Relaxed structures: CsSc2F7

In CsSc2F7, a fraction x of the Sc atoms was replaced by Lu. Every composition used one cell of 10 atoms with 2 of these sites, and the atoms and the lattice relaxed.

CsSc2F7 (Cmmm), relaxed in optB88-vdW (CP2K):
{"group": "Cmmm", "cell": {"a": 6.537, "b": 11.123, "c": 4.13}, "sites": [["Cs", "2a", 0, 0, 0], ["F", "2c", 0, 0.5, 0.5], ["F", "4i", 0, 0.302, 0], ["F", "8q", 0.1907, 0.1506, 0.5], ["Sc", "4j", 0, 0.3096, 0.5]]}

CsLuScF7 (Amm2), relaxed in PBEsol (our DFT code):
{"group": "Amm2", "cell": {"a": 4.213, "b": 6.693, "c": 11.144}, "sites": [["Cs", "2a", 0, 0, 0.9998], ["F", "2a", 0, 0, 0.3031], ["F", "2a", 0, 0, 0.6989], ["F", "2b", 0.5, 0, 0.4942], ["F", "4e", 0.5, 0.1818, 0.1514], ["F", "4e", 0.5, 0.1975, 0.8516], ["Lu", "2b", 0.5, 0, 0.6901], ["Sc", "2b", 0.5, 0, 0.308]]}

CsLu2F7 (Cmmm), relaxed in PBEsol (our DFT code):
{"group": "Cmmm", "cell": {"a": 6.861, "b": 11.336, "c": 4.299}, "sites": [["Cs", "2a", 0, 0, 0], ["F", "2c", 0, 0.5, 0.5], ["F", "4i", 0, 0.301, 0], ["F", "8q", 0.1888, 0.1488, 0.5], ["Lu", "4j", 0, 0.3084, 0.5]]}

CsLu2F7 (Cmmm), relaxed in optB88-vdW (CP2K):
{"group": "Cmmm", "cell": {"a": 6.888, "b": 11.443, "c": 4.33}, "sites": [["Cs", "2a", 0, 0, 0], ["F", "2c", 0, 0.5, 0.5], ["F", "4i", 0, 0.3007, 0], ["F", "8q", 0.1885, 0.1486, 0.5], ["Lu", "4j", 0, 0.3091, 0.5]]}
